Relaxed crystal structures

Sc4Ti3O12 (P-1), relaxed in HSEsol:
{"group": "P-1", "cell": {"a": 5.822, "b": 5.964, "c": 11.947, "alpha": 99.53, "beta": 99.97, "gamma": 98.72}, "sites": [["Sc", "2i", 0.1141, 0.1359, 0.4069], ["Sc", "2i", 0.1975, 0.3863, 0.6828], ["Sc", "2i", 0.1988, 0.3833, 0.184], ["Sc", "2i", 0.3661, 0.6932, 0.9468], ["Ti", "2i", 0.1054, 0.1542, 0.9135], ["Ti", "2i", 0.3457, 0.6615, 0.4445], ["Ti", "2i", 0.4918, 0.9888, 0.7403], ["O", "2i", 0.0695, 0.8276, 0.963], ["O", "2i", 0.0821, 0.4089, 0.8405], ["O", "2i", 0.0844, 0.4219, 0.3409], ["O", "2i", 0.0955, 0.8163, 0.4595], ["O", "2i", 0.1737, 0.026, 0.2018], ["O", "2i", 0.1921, 0.0465, 0.6956], ["O", "2i", 0.3138, 0.4219, 0.0379], ["O", "2i", 0.3238, 0.425, 0.5362], ["O", "2i", 0.4136, 0.0875, 0.9044], ["O", "2i", 0.4129, 0.6933, 0.294], ["O", "2i", 0.4295, 0.6881, 0.7777], ["O", "2i", 0.4724, 0.1251, 0.4103]]}
